Relaxed surfaces of Ti2TcSi2 (P4/mbm)

Miller indices refer to the conventional cell with roughly a = 6.6 Å, c = 3.3 Å. A slab's termination, or an adsorbate's site, needn't be the most stable one. Unless it was free, the lattice is the bulk crystal's, which may come from another functional.

A (111) slab (32 Si, 16 Tc and 32 Ti atoms), relaxed in r2SCAN:
80
Lattice="9.0135 0 0 0 11.4771 0 0 0 25.8597" pbc="T T F"
Si 1.081 9.606 7.387
Si 3.426 9.606 7.387
Ti 2.253 0.43 7.909
Si 2.253 3.048 7.962
Ti 6.76 6.459 7.991
Si 6.76 8.953 7.979
Ti 5.176 10.777 8.79
Ti 8.344 10.777 8.79
Ti 0.691 4.906 8.895
Ti 3.815 4.906 8.895
Tc 4.557 8.076 8.942
Tc 8.963 8.076 8.942
Si 6.76 1.412 9.033
Si 2.253 7.097 9.002
Tc 0.052 2.359 9.058
Tc 4.455 2.359 9.058
Ti 6.76 3.888 9.689
Ti 2.253 9.577 9.767
Si 1.087 0.433 10.163
Si 3.42 0.433 10.163
Si 5.579 6.185 10.167
Si 7.941 6.185 10.167
Ti 2.253 2.747 10.592
Ti 6.76 8.506 10.583
Si 6.76 11.059 10.809
Si 2.253 5.324 10.86
Ti 5.233 1.582 11.477
Ti 8.287 1.582 11.477
Tc 0.007 4.403 11.521
Tc 4.5 4.403 11.521
Ti 0.747 7.312 11.487
Ti 3.759 7.312 11.487
Tc 4.514 10.125 11.492
Tc 9.006 10.125 11.492
Si 6.76 3.58 12.204
Si 2.253 9.314 12.244
Ti 2.253 0.334 12.525
Ti 6.76 6.069 12.5
Si 1.069 2.633 12.942
Si 3.437 2.633 12.942
Si 5.576 8.363 12.917
Si 7.944 8.363 12.917
Ti 6.76 10.662 13.335
Ti 2.253 4.927 13.36
Si 6.76 1.682 13.616
Si 2.253 7.415 13.655
Tc 4.514 6.592 14.339
Tc 9.006 6.592 14.339
Tc 0.007 0.871 14.367
Tc 4.499 0.871 14.367
Ti 5.254 3.684 14.372
Ti 8.266 3.684 14.372
Ti 0.726 9.414 14.382
Ti 3.78 9.414 14.382
Si 6.76 5.671 14.999
Si 2.253 11.413 15.05
Ti 2.253 2.489 15.277
Ti 6.76 8.249 15.268
Si 1.073 4.81 15.693
Si 3.434 4.81 15.693
Si 5.594 10.562 15.696
Si 7.927 10.562 15.696
Ti 6.76 1.418 16.092
Ti 2.253 7.107 16.171
Tc 4.559 8.636 16.801
Tc 8.961 8.636 16.801
Si 2.253 9.583 16.827
Tc 0.05 2.92 16.918
Tc 4.457 2.92 16.918
Si 6.76 3.899 16.858
Ti 5.198 6.09 16.965
Ti 8.322 6.09 16.965
Ti 0.669 0.219 17.07
Ti 3.838 0.219 17.07
Si 2.253 2.043 17.881
Ti 2.253 4.537 17.868
Si 6.76 7.947 17.898
Ti 6.76 10.565 17.951
Si 5.587 1.389 18.473
Si 7.933 1.389 18.473
